Relaxed structures: P6/mmm LaGa2(0001) on Fd-3m C(100)

5 cells of LaGa2(0001) on 12 of C(100), with [1-100] along [001]; the film is strained by −0.3% and −4.1% in the plane and +2.4% along its normal. The learned potential PET-MAD placed the film on the substrate, for up to three pairs of terminations. DFT then relaxed up to 6 Å on each side of the interface, with the rest of the substrate held and the rest of the film rigid, and the same atoms of each slab alone.

The interface (192 C, 30 Ga, 24 H and 15 La atoms), relaxed in r2SCAN+rVV10:
261
Lattice="5.0329 5.0329 0 -10.0658 5.0329 0 0 0 40.32" pbc="T T F"
H -0.246 1.26 6.518
H -5.279 3.776 6.518
H -2.762 3.776 6.518
H -0.246 3.776 6.518
H 2.271 3.776 6.518
H -7.795 6.293 6.518
H -5.279 6.293 6.518
H -2.762 6.293 6.518
H -0.246 6.293 6.518
H 2.271 6.293 6.518
H -5.279 8.809 6.518
H -2.762 8.809 6.518
H -1.362 1.256 7.283
H 1.155 1.256 7.283
H -6.395 3.772 7.283
H -3.878 3.772 7.283
H -1.362 3.772 7.283
H 1.155 3.772 7.283
H 3.671 3.772 7.283
H -6.395 6.288 7.283
H -3.878 6.288 7.283
H -1.362 6.288 7.283
H 1.154 6.288 7.283
H -3.878 8.805 7.283
C -2.368 1.259 7.535
C 0.148 1.259 7.535
C -7.401 3.775 7.535
C -4.884 3.775 7.535
C -2.368 3.776 7.535
C 0.149 3.776 7.535
C 2.665 3.775 7.535
C -7.401 6.292 7.535
C -4.884 6.292 7.535
C -2.368 6.292 7.535
C 0.148 6.292 7.535
C -4.884 8.808 7.535
C -2.522 2.517 8.37
C -0.005 2.517 8.37
C 2.511 2.517 8.37
C -7.554 5.034 8.37
C -5.038 5.034 8.37
C -2.522 5.034 8.37
C -0.005 5.034 8.37
C 2.511 5.034 8.37
C 5.028 5.034 8.37
C -0.005 7.55 8.37
C -5.038 7.55 8.37
C -2.522 7.55 8.37
C -3.776 2.517 9.269
C -1.26 2.517 9.269
C 1.256 2.517 9.269
C -8.809 5.033 9.269
C -6.293 5.033 9.269
C -3.776 5.033 9.269
C -1.26 5.033 9.269
C 1.257 5.033 9.269
C 3.773 5.033 9.269
C -6.293 7.55 9.269
C -3.776 7.55 9.269
C -1.26 7.55 9.269
C -1.258 1.258 10.152
C 1.259 1.258 10.152
C -6.291 3.774 10.152
C -3.774 3.774 10.152
C -1.258 3.775 10.152
C 1.259 3.775 10.152
C 3.775 3.774 10.152
C -6.291 6.291 10.152
C -3.774 6.291 10.152
C -1.258 6.291 10.152
C 1.259 6.291 10.152
C -3.774 8.807 10.152
C -2.517 1.258 11.04
C 0 1.258 11.04
C -7.549 3.774 11.04
C -5.033 3.774 11.04
C -2.517 3.774 11.04
C 0 3.774 11.04
C 2.516 3.774 11.04
C -7.55 6.291 11.04
C -5.033 6.291 11.04
C -2.516 6.291 11.04
C 0 6.291 11.04
C -5.033 8.807 11.04
C 0 0 11.926
C -5.033 2.517 11.926
C -2.517 2.517 11.926
C 0 2.517 11.926
C 2.516 2.516 11.926
C -7.549 5.033 11.926
C -5.033 5.033 11.926
C -2.517 5.033 11.926
C 0 5.033 11.926
C 2.517 5.033 11.926
C -5.033 7.549 11.926
C -2.517 7.549 11.926
C -3.775 2.517 12.816
C -1.258 2.517 12.816
C 1.258 2.517 12.816
C -8.808 5.033 12.816
C -6.291 5.033 12.816
C -3.775 5.033 12.816
C -1.258 5.033 12.816
C 1.258 5.033 12.816
C 3.775 5.033 12.816
C -6.291 7.549 12.816
C -3.775 7.549 12.816
C -1.258 7.549 12.816
C -1.258 1.258 13.706
C 1.258 1.258 13.706
C -6.291 3.775 13.706
C -3.775 3.775 13.706
C -1.258 3.775 13.706
C 1.258 3.775 13.706
C 3.775 3.775 13.706
C -6.291 6.291 13.706
C -3.775 6.291 13.706
C -1.258 6.291 13.706
C 1.258 6.291 13.706
C -3.775 8.808 13.706
C -2.516 1.258 14.595
C 0 1.258 14.595
C -7.549 3.775 14.595
C -5.033 3.775 14.595
C -2.517 3.775 14.595
C 0 3.775 14.595
C 2.517 3.775 14.595
C -7.549 6.291 14.595
C -5.033 6.291 14.595
C -2.517 6.291 14.595
C 0 6.291 14.595
C -5.033 8.808 14.595
C 0 0 15.485
C -5.033 2.517 15.485
C -2.517 2.517 15.485
C 0 2.517 15.485
C 2.516 2.516 15.485
C -7.549 5.033 15.485
C -5.033 5.033 15.485
C -2.517 5.033 15.485
C 0 5.033 15.485
C 2.517 5.033 15.485
C -5.033 7.549 15.485
C -2.517 7.549 15.485
C -3.775 2.517 16.375
C -1.258 2.517 16.375
C 1.258 2.517 16.375
C -8.808 5.033 16.375
C -6.291 5.033 16.375
C -3.775 5.033 16.375
C -1.258 5.033 16.375
C 1.258 5.033 16.375
C 3.775 5.033 16.375
C -6.291 7.549 16.375
C -3.775 7.549 16.375
C -1.258 7.549 16.375
C -1.248 1.257 17.263
C 1.25 1.255 17.267
C -6.28 3.779 17.266
C -3.784 3.774 17.264
C -1.245 3.775 17.264
C 1.247 3.773 17.265
C -6.282 6.288 17.266
C -3.786 6.292 17.261
C -1.246 6.293 17.263
C 1.246 6.291 17.264
C -6.283 8.807 17.262
C -3.782 8.812 17.266
C -7.547 3.785 18.112
C -2.515 3.775 18.103
C 2.515 3.768 18.103
C -7.551 6.282 18.113
C -2.516 6.299 18.099
C 2.516 6.288 18.101
C 0.002 1.255 18.21
C -5.035 3.781 18.211
C 0.001 3.777 18.216
C -5.034 6.293 18.208
C -0.001 6.293 18.215
C -5.032 8.81 18.205
C -2.519 2.51 18.941
C -2.502 5.039 18.929
C 2.503 5.03 18.936
C -7.555 7.532 18.944
C -2.507 7.568 18.942
C -7.549 5.034 18.988
C -5.037 2.521 19.14
C 0.001 2.515 19.138
C -10.064 5.032 19.142
C -5.037 5.036 19.143
C -5.031 7.552 19.126
C 0.001 5.035 19.152
C -3.682 2.517 19.949
C -1.358 2.505 19.949
C -3.694 5.04 19.935
C 3.693 5.025 19.936
C -6.37 7.535 19.938
C -3.69 7.563 19.939
C 1.354 2.509 19.956
C -8.731 5.033 19.989
C -6.371 5.039 19.987
C -1.352 5.042 19.961
C 1.353 5.028 19.96
C -1.356 7.561 19.959
C 3.309 3.758 20.636
C -3.291 6.297 20.627
C -1.743 1.244 20.741
C -3.279 3.788 20.709
C -1.777 3.786 20.706
C 1.75 6.276 20.74
C -6.694 3.763 20.81
C 1.734 3.775 20.78
C -8.422 6.314 20.801
C -6.671 6.317 20.804
C -1.734 6.295 20.781
C -3.371 8.784 20.803
La -0.152 2.884 22.39
La 0.146 7.345 22.416
La -7.567 5.097 22.811
La 3.494 4.262 22.871
La -3.692 6.277 22.88
Ga 1.08 4.871 24.999
Ga -1.234 5.526 25.03
Ga 0.111 0.851 25.147
Ga -2.233 1.535 25.071
Ga -2.938 3.843 25.064
Ga -5.263 4.517 25.13
Ga 1.798 2.549 25.185
Ga -5.962 6.871 25.22
Ga -1.926 7.848 25.228
Ga -4.254 8.562 25.203
La -0.574 3.192 27.327
La 0.444 7.194 27.321
La 3.452 4.214 27.365
La -7.615 5.187 27.365
La -3.587 6.178 27.367
Ga 0.092 0.825 29.643
Ga -2.239 1.511 29.64
Ga 1.787 2.518 29.64
Ga -2.928 3.844 29.643
Ga -5.259 4.531 29.64
Ga 1.098 4.851 29.643
Ga -1.233 5.537 29.64
Ga -5.948 6.864 29.643
Ga -1.921 7.871 29.643
Ga -4.253 8.557 29.64
La -0.564 3.181 31.859
La 3.462 4.188 31.859
La -7.61 5.194 31.859
La -3.583 6.201 31.859
La 0.443 7.207 31.859
Ga 0.094 0.813 33.876
Ga -2.237 1.503 33.873
Ga 1.79 2.51 33.873
Ga -2.926 3.833 33.876
Ga -5.256 4.523 33.873
Ga 1.1 4.839 33.876
Ga -1.23 5.53 33.873
Ga -5.946 6.852 33.876
Ga -1.92 7.859 33.876
Ga -4.25 8.55 33.873

The strained slab of P6/mmm LaGa2(0001) alone (30 Ga and 15 La atoms), relaxed in r2SCAN+rVV10:
45
Lattice="5.0329 5.0329 0 -10.0658 5.0329 0 0 0 24" pbc="T T F"
La -0.623 3.232 6.478
La 3.404 4.238 6.478
La -7.67 5.245 6.478
La -3.643 6.251 6.478
La 0.384 7.258 6.478
Ga 0.055 0.884 8.464
Ga -2.965 3.904 8.464
Ga 1.062 4.911 8.464
Ga -5.984 6.924 8.464
Ga -1.958 7.931 8.463
Ga -2.275 1.576 8.742
Ga 1.751 2.582 8.742
Ga -5.295 4.596 8.742
Ga -1.268 5.602 8.742
Ga -4.288 8.622 8.742
La -0.595 3.255 10.905
La 3.432 4.262 10.905
La -7.641 5.269 10.906
La -3.615 6.275 10.905
La 0.412 7.281 10.905
Ga 0.065 0.898 13.175
Ga -2.267 1.584 13.172
Ga 1.76 2.591 13.172
Ga -2.955 3.917 13.175
Ga -5.286 4.604 13.172
Ga 1.071 4.924 13.175
Ga -1.26 5.61 13.172
Ga -5.975 6.937 13.175
Ga -1.949 7.944 13.175
Ga -4.28 8.63 13.172
La -0.591 3.254 15.39
La 3.435 4.261 15.39
La -7.637 5.268 15.39
La -3.611 6.274 15.39
La 0.416 7.281 15.39
Ga 0.066 0.886 17.408
Ga -2.264 1.577 17.404
Ga 1.762 2.583 17.404
Ga -2.953 3.906 17.408
Ga -5.284 4.596 17.404
Ga 1.073 4.912 17.408
Ga -1.257 5.603 17.404
Ga -5.973 6.925 17.408
Ga -1.947 7.932 17.408
Ga -4.277 8.623 17.404

The strained slab of P6/mmm LaGa2(0001) alone (30 Ga and 15 La atoms), relaxed in r2SCAN+rVV10:
45
Lattice="5.0329 5.0329 0 -10.0658 5.0329 0 0 0 24" pbc="T T F"
Ga -2.768 2.078 6.5
Ga -5.107 2.765 6.501
Ga 1.259 3.085 6.5
Ga -1.08 3.772 6.501
Ga 2.946 4.778 6.501
Ga -5.787 5.098 6.501
Ga -8.126 5.785 6.501
Ga -1.761 6.104 6.5
Ga -4.1 6.792 6.501
Ga -4.781 9.124 6.5
La -0.413 1.415 8.508
La -3.433 4.435 8.508
La 0.593 5.442 8.508
La -6.453 7.455 8.508
La -2.427 8.461 8.508
Ga -2.773 2.079 10.842
Ga -5.104 2.765 10.839
Ga 1.253 3.085 10.842
Ga -1.078 3.771 10.839
Ga 2.948 4.778 10.839
Ga -5.793 5.098 10.842
Ga -8.124 5.785 10.839
Ga -1.767 6.105 10.842
Ga -4.098 6.791 10.839
Ga -4.786 9.124 10.842
La -0.408 1.418 13.053
La -3.428 4.437 13.053
La 0.598 5.444 13.053
La -6.448 7.457 13.053
La -2.421 8.464 13.053
Ga -2.77 2.077 15.408
Ga -5.1 2.764 15.41
Ga 1.256 3.083 15.408
Ga -1.074 3.771 15.41
Ga 2.952 4.778 15.41
Ga -5.79 5.096 15.408
Ga -8.12 5.784 15.41
Ga -1.764 6.103 15.408
Ga -4.094 6.791 15.41
Ga -4.784 9.123 15.408
La -0.414 1.419 17.41
La -3.434 4.438 17.41
La 0.593 5.445 17.41
La -6.453 7.458 17.41
La -2.427 8.465 17.41
